Relaxed structures from a DFT study of C on Si's site at the Lomer edge dislocation in Si (Fd-3m)

They can include metastable forms and reference structures, such as a clean host or a free molecule. Learned potentials proposed many of the starting structures, and made any amorphous part.

The defect in the dipole's cell (CSi559, charge -2), relaxed in r2SCAN:
560
Lattice="19.118 -19.3038 -1.9265 19.1181 19.3038 1.9234 0 0 15.3992" pbc="T T T"
Si 29.534 -4.429 -0.315
Si 27.449 -5.902 -0.094
Si 19.196 -17.25 -0.003
Si 17.368 -15.866 -0.01
Si 21.214 -15.862 -0.002
Si 15.89 -11.694 -0.004
Si 19.629 -11.742 -0.004
Si 23.478 -11.717 -0.002
Si 12.127 -11.57 -0.002
Si 14.048 -10.303 -0.002
Si 17.779 -10.328 -0.003
Si 21.552 -10.341 -0.004
Si 25.458 -10.344 -0.006
Si 8.279 -6.477 0
Si 12.117 -6.477 0
Si 15.827 -6.314 0
Si 19.534 -6.192 -0.001
Si 23.418 -6.142 -0.009
Si 31.32 -6.039 -0.007
Si 10.198 -5.241 0
Si 6.498 -5.026 0
Si 13.898 -5.026 -0.001
Si 17.576 -4.816 -0.003
Si 21.395 -4.799 -0.006
Si 33.38 -4.763 -0.006
Si 25.305 -4.7 -0.048
Si 9.001 -1.243 -0.001
Si 11.382 -1.244 0
Si 5.412 -0.762 0
Si 14.966 -0.761 0
Si 1.539 -0.709 -0.001
Si 18.829 -0.701 0
Si 22.691 -0.65 -0.002
Si 35.899 -0.674 -0.008
Si 26.551 -0.526 -0.05
Si 29.331 -3.095 1.781
Si 18.849 -18.593 1.924
Si 17.571 -14.502 1.916
Si 21.398 -14.489 1.923
Si 19.524 -13.114 1.92
Si 23.4 -13.121 1.922
Si 15.816 -13.011 1.92
Si 10.198 -9.022 1.925
Si 14.051 -9.019 1.925
Si 17.784 -8.991 1.924
Si 21.561 -8.947 1.92
Si 25.485 -8.877 1.897
Si 29.321 -8.896 1.913
Si 8.268 -7.753 1.925
Si 12.128 -7.754 1.925
Si 15.894 -7.629 1.924
Si 19.628 -7.564 1.922
Si 23.478 -7.549 1.912
Si 27.421 -7.392 1.86
Si 10.195 -3.993 1.924
Si 6.585 -3.722 1.925
Si 13.805 -3.723 1.924
Si 17.388 -3.458 1.923
Si 21.216 -3.429 1.92
Si 25.174 -3.331 1.899
Si 33.467 -3.349 1.912
Si 8.506 -2.478 1.925
Si 11.883 -2.478 1.924
Si 4.989 -2.098 1.925
Si 15.4 -2.097 1.923
Si 19.194 -2.048 1.922
Si 23.057 -2.012 1.914
Si 35.569 -2.024 1.92
Si 27.052 -1.862 1.868
Si 31.562 -1.903 1.917
Si 7.939 1.902 1.925
Si 12.443 1.901 1.925
Si 3.938 2.026 1.924
Si 16.439 2.028 1.926
Si 20.293 2.06 1.925
Si 24.058 2.119 1.938
Si 34.494 2.058 1.895
Si 30.984 2.425 1.895
Si 27.606 2.461 1.909
Si 10.191 3.121 1.925
Si 14.336 3.35 1.926
Si 6.044 3.352 1.924
Si 18.282 3.441 1.926
Si 22.091 3.483 1.938
Si 25.686 3.713 1.924
Si 32.901 3.687 1.912
Si 29.307 3.961 1.911
Si 8.263 7.504 1.923
Si 12.131 7.496 1.924
Si 16.04 7.57 1.927
Si 19.878 7.565 1.926
Si 23.613 7.62 1.924
Si 27.383 7.736 1.922
Si 10.201 8.948 1.92
Si 14.067 8.935 1.927
Si 17.959 8.957 1.926
Si 21.726 8.983 1.924
Si 25.46 9.002 1.924
Si 29.314 9.002 1.922
Si 23.691 12.989 1.924
Si 16.143 13.125 1.931
Si 19.993 13.106 1.925
Si 18.133 14.493 1.925
Si 21.941 14.485 1.924
Si 19.201 -17.248 3.849
Si 21.218 -15.859 3.849
Si 17.384 -15.85 3.848
Si 15.889 -11.699 3.849
Si 19.628 -11.745 3.847
Si 23.485 -11.706 3.841
Si 12.127 -11.577 3.849
Si 14.047 -10.308 3.849
Si 17.777 -10.33 3.848
Si 21.552 -10.341 3.845
Si 25.467 -10.325 3.832
Si 8.277 -6.476 3.849
Si 12.117 -6.477 3.849
Si 15.828 -6.314 3.849
Si 19.534 -6.194 3.847
Si 23.405 -6.153 3.843
Si 27.365 -6.008 3.829
Si 31.275 -6.027 3.833
Si 10.197 -5.241 3.849
Si 6.494 -5.025 3.85
Si 13.899 -5.026 3.849
Si 17.579 -4.817 3.847
Si 21.396 -4.801 3.845
Si 25.295 -4.719 3.834
Si 33.341 -4.737 3.842
Si 29.321 -4.546 3.779
Si 9.004 -1.242 3.849
Si 11.386 -1.244 3.85
Si 5.413 -0.763 3.85
Si 14.975 -0.763 3.849
Si 1.542 -0.708 3.85
Si 18.845 -0.705 3.849
Si 22.72 -0.668 3.844
Si 35.903 -0.67 3.845
Si 26.657 -0.553 3.828
Si 31.958 -0.556 3.843
Si 7.547 0.549 3.85
Si 12.839 0.549 3.849
Si 3.605 0.672 3.85
Si 16.78 0.673 3.85
Si 20.657 0.712 3.846
Si 24.523 0.771 3.847
Si 34.088 0.755 3.844
Si 28.108 1.239 3.842
Si 30.491 1.228 3.845
Si 10.192 4.585 3.85
Si 6.173 4.753 3.849
Si 25.604 5.017 3.846
Si 33.008 4.996 3.838
Si 29.313 5.213 3.838
Si 12.154 6.049 3.85
Si 8.233 6.054 3.848
Si 23.678 6.307 3.85
Si 27.395 6.456 3.845
Si 31.23 6.454 3.844
Si 21.73 10.318 3.85
Si 25.463 10.286 3.849
Si 23.621 11.676 3.849
Si 12.156 11.821 3.842
Si 22.122 15.844 3.849
Si 18.296 15.868 3.848
Si 20.312 17.25 3.849
Si 14.212 4.749 3.851
Si 18.106 4.81 3.852
Si 21.91 4.83 3.858
Si 16.109 6.17 3.853
Si 19.966 6.205 3.855
Si 17.962 10.346 3.852
Si 14.069 10.366 3.854
Si 16.051 11.729 3.853
Si 19.887 11.739 3.85
Si 18.848 -18.594 5.773
Si 17.572 -14.501 5.781
Si 21.404 -14.482 5.773
Si 19.526 -13.112 5.776
Si 23.408 -13.109 5.772
Si 15.816 -13.011 5.778
Si 10.197 -9.021 5.774
Si 14.051 -9.019 5.773
Si 17.783 -8.99 5.773
Si 21.557 -8.948 5.772
Si 25.463 -8.905 5.772
Si 29.314 -8.905 5.772
Si 8.266 -7.753 5.774
Si 12.127 -7.754 5.773
Si 15.893 -7.629 5.773
Si 19.627 -7.563 5.773
Si 23.473 -7.552 5.772
Si 27.387 -7.447 5.772
Si 10.195 -3.993 5.774
Si 6.586 -3.722 5.774
Si 13.807 -3.723 5.774
Si 17.39 -3.46 5.773
Si 21.217 -3.433 5.773
Si 25.166 -3.337 5.772
Si 33.463 -3.345 5.772
Si 29.316 -3.11 5.772
Si 8.507 -2.478 5.774
Si 11.884 -2.479 5.774
Si 4.989 -2.098 5.775
Si 15.402 -2.098 5.773
Si 19.198 -2.05 5.773
Si 23.057 -2.016 5.773
Si 35.57 -2.022 5.772
Si 27.055 -1.882 5.772
Si 31.567 -1.898 5.772
Si 7.939 1.903 5.774
Si 12.446 1.9 5.774
Si 3.94 2.027 5.775
Si 16.445 2.027 5.774
Si 20.306 2.053 5.773
Si 24.095 2.097 5.773
Si 34.518 2.088 5.772
Si 27.616 2.468 5.772
Si 30.992 2.46 5.773
Si 10.192 3.122 5.775
Si 6.045 3.354 5.774
Si 14.339 3.35 5.775
Si 18.291 3.436 5.773
Si 22.111 3.465 5.774
Si 25.696 3.717 5.772
Si 32.915 3.705 5.772
Si 29.308 3.98 5.772
Si 8.261 7.507 5.771
Si 12.127 7.502 5.772
Si 16.036 7.571 5.779
Si 19.871 7.573 5.775
Si 23.614 7.62 5.774
Si 27.387 7.729 5.773
Si 14.064 8.939 5.778
Si 10.193 8.956 5.767
Si 17.953 8.962 5.777
Si 21.726 8.983 5.774
Si 25.464 8.999 5.773
Si 29.316 8.999 5.773
Si 23.685 12.991 5.773
Si 16.114 13.138 5.773
Si 19.979 13.109 5.774
Si 18.116 14.498 5.773
Si 21.932 14.486 5.773
Si 19.197 -17.249 7.698
Si 17.368 -15.866 7.706
Si 21.216 -15.859 7.696
Si 15.89 -11.695 7.701
Si 19.631 -11.741 7.7
Si 23.485 -11.707 7.704
Si 12.127 -11.57 7.7
Si 14.049 -10.304 7.699
Si 17.779 -10.328 7.699
Si 21.554 -10.338 7.7
Si 25.467 -10.325 7.712
Si 8.277 -6.476 7.699
Si 12.117 -6.477 7.698
Si 15.828 -6.314 7.698
Si 19.534 -6.194 7.698
Si 23.405 -6.153 7.702
Si 27.365 -6.008 7.716
Si 31.275 -6.027 7.712
Si 10.197 -5.241 7.699
Si 6.494 -5.026 7.699
Si 13.899 -5.026 7.699
Si 17.579 -4.817 7.698
Si 21.396 -4.801 7.7
Si 25.295 -4.72 7.711
Si 33.34 -4.737 7.703
Si 9.004 -1.242 7.698
Si 11.386 -1.244 7.699
Si 5.413 -0.763 7.699
Si 14.975 -0.763 7.698
Si 1.542 -0.708 7.7
Si 18.845 -0.705 7.698
Si 22.72 -0.667 7.702
Si 35.903 -0.671 7.699
Si 26.657 -0.553 7.717
Si 31.958 -0.556 7.702
Si 7.547 0.549 7.699
Si 12.84 0.548 7.699
Si 3.605 0.672 7.699
Si 16.781 0.672 7.697
Si 20.657 0.712 7.7
Si 24.523 0.771 7.699
Si 34.088 0.755 7.699
Si 28.108 1.239 7.702
Si 30.491 1.228 7.701
Si 10.191 4.588 7.699
Si 6.173 4.755 7.699
Si 14.21 4.75 7.698
Si 18.108 4.807 7.697
Si 21.911 4.829 7.689
Si 25.605 5.016 7.699
Si 33.009 4.996 7.706
Si 29.314 5.212 7.707
Si 8.231 6.058 7.699
Si 12.151 6.054 7.698
Si 16.112 6.165 7.698
Si 19.967 6.204 7.693
Si 23.678 6.306 7.697
Si 27.396 6.456 7.701
Si 31.231 6.453 7.701
Si 21.725 10.32 7.698
Si 25.461 10.287 7.697
Si 14.054 10.382 7.699
Si 17.954 10.352 7.7
Si 16.039 11.739 7.7
Si 19.881 11.742 7.698
Si 23.618 11.676 7.697
Si 12.13 11.846 7.699
Si 22.12 15.844 7.698
Si 18.294 15.868 7.699
Si 20.311 17.251 7.698
Si 29.321 -4.546 7.766
Si 18.844 -18.595 9.621
Si 17.571 -14.501 9.625
Si 21.398 -14.49 9.622
Si 19.524 -13.113 9.623
Si 23.399 -13.122 9.623
Si 15.814 -13.012 9.625
Si 10.197 -9.021 9.624
Si 14.051 -9.017 9.623
Si 17.785 -8.989 9.623
Si 21.562 -8.946 9.625
Si 25.486 -8.877 9.647
Si 29.321 -8.896 9.632
Si 8.267 -7.753 9.623
Si 12.127 -7.753 9.623
Si 15.894 -7.628 9.623
Si 19.629 -7.563 9.624
Si 23.479 -7.549 9.633
Si 10.195 -3.993 9.623
Si 6.585 -3.723 9.623
Si 13.805 -3.723 9.623
Si 17.388 -3.459 9.623
Si 21.216 -3.429 9.625
Si 25.174 -3.331 9.645
Si 33.467 -3.349 9.633
Si 8.506 -2.478 9.623
Si 11.883 -2.478 9.624
Si 4.989 -2.098 9.624
Si 15.4 -2.097 9.623
Si 19.195 -2.048 9.624
Si 23.057 -2.012 9.631
Si 35.569 -2.025 9.624
Si 31.562 -1.903 9.628
Si 7.938 1.903 9.623
Si 12.442 1.901 9.622
Si 3.938 2.027 9.624
Si 16.439 2.028 9.621
Si 20.294 2.058 9.622
Si 24.058 2.119 9.608
Si 34.494 2.058 9.648
Si 27.606 2.461 9.635
Si 10.19 3.122 9.623
Si 6.044 3.353 9.623
Si 14.335 3.351 9.622
Si 18.283 3.438 9.622
Si 22.091 3.482 9.609
Si 25.686 3.713 9.621
Si 32.901 3.687 9.633
Si 29.307 3.961 9.634
Si 8.261 7.507 9.626
Si 12.127 7.501 9.625
Si 16.037 7.57 9.618
Si 19.877 7.564 9.621
Si 23.612 7.619 9.621
Si 27.383 7.735 9.623
Si 14.064 8.939 9.619
Si 10.194 8.956 9.631
Si 17.957 8.956 9.621
Si 21.725 8.982 9.621
Si 25.46 9.002 9.622
Si 29.314 9.001 9.622
Si 23.685 12.991 9.622
Si 16.113 13.139 9.625
Si 19.979 13.109 9.623
Si 18.116 14.498 9.624
Si 21.933 14.486 9.623
Si 27.421 -7.392 9.684
Si 27.052 -1.862 9.677
Si 30.984 2.425 9.65
Si 29.331 -3.095 9.765
Si 19.194 -17.252 11.548
Si 17.37 -15.864 11.547
Si 21.213 -15.864 11.547
Si 15.89 -11.694 11.548
Si 19.628 -11.743 11.548
Si 23.478 -11.717 11.547
Si 12.125 -11.57 11.548
Si 14.048 -10.303 11.548
Si 17.779 -10.327 11.548
Si 21.552 -10.341 11.548
Si 8.279 -6.477 11.548
Si 12.117 -6.477 11.548
Si 15.827 -6.313 11.548
Si 19.535 -6.192 11.547
Si 10.197 -5.241 11.548
Si 6.498 -5.026 11.548
Si 13.899 -5.026 11.548
Si 17.577 -4.816 11.549
Si 9.001 -1.243 11.548
Si 11.383 -1.244 11.548
Si 5.412 -0.762 11.549
Si 14.966 -0.762 11.547
Si 1.539 -0.709 11.549
Si 18.829 -0.701 11.546
Si 22.691 -0.651 11.549
Si 7.546 0.55 11.548
Si 12.834 0.55 11.548
Si 3.603 0.671 11.549
Si 16.77 0.675 11.545
Si 20.639 0.717 11.548
Si 24.483 0.802 11.522
Si 10.191 4.585 11.548
Si 14.212 4.748 11.547
Si 6.172 4.753 11.549
Si 18.104 4.811 11.546
Si 21.915 4.822 11.546
Si 25.6 5.016 11.546
Si 29.31 5.221 11.549
Si 12.154 6.048 11.548
Si 8.233 6.054 11.55
Si 16.108 6.171 11.545
Si 19.97 6.199 11.547
Si 23.676 6.308 11.546
Si 27.39 6.458 11.547
Si 31.229 6.457 11.547
Si 17.963 10.344 11.544
Si 21.729 10.317 11.546
Si 25.462 10.287 11.547
Si 14.07 10.365 11.543
Si 16.052 11.728 11.544
Si 19.887 11.738 11.547
Si 23.62 11.676 11.547
Si 22.122 15.844 11.548
Si 18.296 15.868 11.549
Si 20.312 17.25 11.547
Si 25.458 -10.344 11.55
Si 23.418 -6.141 11.554
Si 31.32 -6.039 11.552
Si 27.449 -5.902 11.639
Si 21.396 -4.798 11.552
Si 33.381 -4.764 11.551
Si 25.304 -4.699 11.593
Si 31.876 -0.673 11.625
Si 35.899 -0.673 11.551
Si 26.551 -0.526 11.595
Si 34.04 0.699 11.575
Si 28.071 1.215 11.558
Si 30.461 1.167 11.567
Si 33.005 4.997 11.553
Si 12.156 11.821 11.556
Si 29.534 -4.429 11.86
Si 18.843 -18.596 13.474
Si 17.571 -14.502 13.47
Si 21.397 -14.491 13.472
Si 19.524 -13.114 13.471
Si 23.399 -13.123 13.472
Si 15.814 -13.012 13.471
Si 10.197 -9.02 13.473
Si 14.051 -9.017 13.473
Si 17.784 -8.988 13.473
Si 21.559 -8.946 13.472
Si 25.465 -8.906 13.472
Si 29.329 -8.902 13.472
Si 8.267 -7.753 13.474
Si 12.128 -7.753 13.473
Si 15.894 -7.627 13.473
Si 19.628 -7.561 13.472
Si 23.476 -7.553 13.472
Si 27.391 -7.449 13.472
Si 10.191 -3.994 13.474
Si 6.588 -3.723 13.474
Si 13.795 -3.725 13.473
C 30.064 -3.58 13.472
Si 17.363 -3.459 13.473
Si 21.161 -3.425 13.473
Si 33.529 -3.374 13.472
Si 25.059 -3.258 13.472
Si 8.506 -2.478 13.473
Si 11.877 -2.478 13.474
Si 31.456 -2.249 13.472
Si 4.994 -2.098 13.474
Si 15.383 -2.097 13.473
Si 19.158 -2.045 13.473
Si 22.982 -2.014 13.473
Si 35.603 -2.033 13.471
Si 26.93 -1.86 13.472
Si 7.938 1.902 13.473
Si 12.441 1.901 13.473
Si 3.937 2.026 13.474
Si 16.438 2.027 13.473
Si 20.291 2.061 13.472
Si 24.072 2.105 13.473
Si 34.498 2.062 13.471
Si 30.972 2.431 13.472
Si 27.604 2.475 13.472
Si 10.19 3.121 13.473
Si 14.336 3.349 13.473
Si 6.043 3.351 13.473
Si 18.279 3.443 13.472
Si 22.1 3.469 13.473
Si 25.682 3.717 13.472
Si 32.897 3.683 13.472
Si 29.304 3.973 13.472
Si 8.263 7.503 13.475
Si 12.131 7.496 13.473
Si 16.04 7.569 13.472
Si 19.877 7.565 13.472
Si 23.613 7.619 13.472
Si 27.382 7.735 13.472
Si 10.201 8.948 13.478
Si 14.068 8.934 13.472
Si 17.958 8.957 13.472
Si 21.726 8.982 13.472
Si 25.46 9.002 13.472
Si 29.313 9.002 13.472
Si 23.69 12.99 13.472
Si 16.144 13.124 13.466
Si 19.993 13.105 13.472
Si 18.133 14.492 13.472
Si 21.941 14.486 13.473
Si 31.876 -0.674 15.319
Si 7.546 0.549 15.399
Si 12.834 0.55 15.399
Si 3.603 0.67 15.399
Si 16.77 0.675 15.4
Si 20.637 0.719 15.398
Si 34.04 0.699 15.368
Si 24.483 0.802 15.424
Si 28.071 1.216 15.386
Si 30.46 1.167 15.377
Si 10.192 4.584 15.399
Si 14.213 4.747 15.399
Si 6.172 4.751 15.398
Si 18.105 4.81 15.399
Si 21.915 4.823 15.4
Si 25.6 5.016 15.399
Si 33.005 4.997 15.391
Si 29.31 5.221 15.395
Si 12.155 6.047 15.399
Si 8.233 6.052 15.399
Si 16.109 6.17 15.399
Si 19.97 6.2 15.399
Si 23.676 6.308 15.399
Si 27.39 6.458 15.397
Si 31.229 6.457 15.396
Si 17.965 10.344 15.399
Si 21.73 10.317 15.398
Si 25.462 10.287 15.397
Si 14.074 10.361 15.399
Si 16.054 11.73 15.399
Si 19.889 11.74 15.398
Si 23.621 11.677 15.397
Si 12.172 11.821 15.399
Si 22.132 15.843 15.398
Si 18.321 15.861 15.398
Si 20.324 17.246 15.397
